Relaxed crystal structures

Y5ScN6 (C2/m), relaxed in HSE06:
{"group": "C2/m", "cell": {"a": 5.907, "b": 10.232, "c": 5.903, "beta": 109.47}, "sites": [["Y", "2a", 0, 0, 0], ["Y", "4g", 0, 0.335, 0], ["Y", "4h", 0, 0.1669, 0.5], ["Sc", "2d", 0, 0.5, 0.5], ["N", "4i", 0.2568, 0, 0.7452], ["N", "8j", 0.2443, 0.3376, 0.7456]]}

InGa3N4 (I-42m), relaxed in HSE06:
{"group": "I-42m", "cell": {"a": 4.625, "c": 9.197}, "sites": [["In", "2a", 0, 0, 0], ["Ga", "2b", 0, 0, 0.5], ["Ga", "4d", 0, 0.5, 0.25], ["N", "8i", 0.2671, 0.2671, 0.1321]]}

LuN (Fm-3m), relaxed in HSE06:
{"group": "Fm-3m", "cell": {"a": 4.756}, "sites": [["Lu", "4a", 0, 0, 0], ["N", "4b", 0.5, 0.5, 0.5]]}

InGa5N6 (P31m), relaxed in HSE06:
{"group": "P31m", "cell": {"a": 5.619, "c": 5.257}, "sites": [["In", "1a", 0, 0, 0], ["Ga", "2b", "1/3", "2/3", 1.0018], ["Ga", "3c", 0.3406, 0, 0.5034], ["N", "1a", 0, 0, 0.4107], ["N", "2b", "1/3", "2/3", 0.3755], ["N", "3c", 0.359, 0, 0.8734]]}

InGa4N5 (I-4), relaxed in HSE06:
{"group": "I-4", "cell": {"a": 7.253, "c": 4.6}, "sites": [["In", "2a", 0, 0, 0], ["Ga", "8g", 0.196, 0.4014, -0.0014], ["N", "2c", 0, 0.5, 0.25], ["N", "8g", 0.2125, 0.8915, 0.2711]]}

InGa6N7 (I-4m2), relaxed in HSE06:
{"group": "I-4m2", "cell": {"a": 3.224, "c": 32.07}, "sites": [["In", "2a", 0, 0, 0], ["Ga", "4e", 0, 0, 0.5772], ["Ga", "4e", 0, 0, 0.1464], ["Ga", "4e", 0, 0, 0.7155], ["N", "4f", 0, 0.5, 0.0429], ["N", "4f", 0, 0.5, 0.8881], ["N", "4f", 0, 0.5, 0.1809], ["N", "2d", 0, 0.5, 0.75]]}

InGa5N6 (P-4m2), relaxed in HSE06:
{"group": "P-4m2", "cell": {"a": 3.231, "c": 13.784}, "sites": [["In", "1a", 0, 0, 0], ["Ga", "2f", 0.5, 0.5, 0.1793], ["Ga", "2e", 0, 0, 0.3397], ["Ga", "1c", 0.5, 0.5, 0.5], ["N", "2g", 0, 0.5, 0.0997], ["N", "2g", 0, 0.5, 0.7404], ["N", "2g", 0, 0.5, 0.4199]]}

InGa5N6 (R3), relaxed in HSE06:
{"group": "R3", "cell": {"a": 5.62, "c": 15.782}, "sites": [["In", "3a", 0, 0, 0], ["Ga", "3a", 0, 0, 0.3333], ["Ga", "3a", 0, 0, 0.6706], ["Ga", "9b", 0.3303, -0.0068, 0.1688], ["N", "3a", 0, 0, 0.1343], ["N", "3a", 0, 0, 0.4583], ["N", "3a", 0, 0, 0.7972], ["N", "9b", 0.3598, 0.0031, 0.9589]]}

InGa5N6 (Pmn21), relaxed in HSE06:
{"group": "Pmn2_1", "cell": {"a": 9.732, "b": 5.614, "c": 5.259}, "sites": [["In", "2a", 0, 0.0858, 0], ["Ga", "2a", 0, 0.4265, 0.5015], ["Ga", "4b", 0.3339, 0.0847, 0.0021], ["Ga", "4b", 0.1708, 0.5856, -0.0002], ["N", "2a", 0, 0.0874, 0.4091], ["N", "2a", 0, 0.4464, 0.8728], ["N", "4b", 0.3204, 0.0924, 0.3709], ["N", "4b", 0.1664, 0.5867, 0.3744]]}
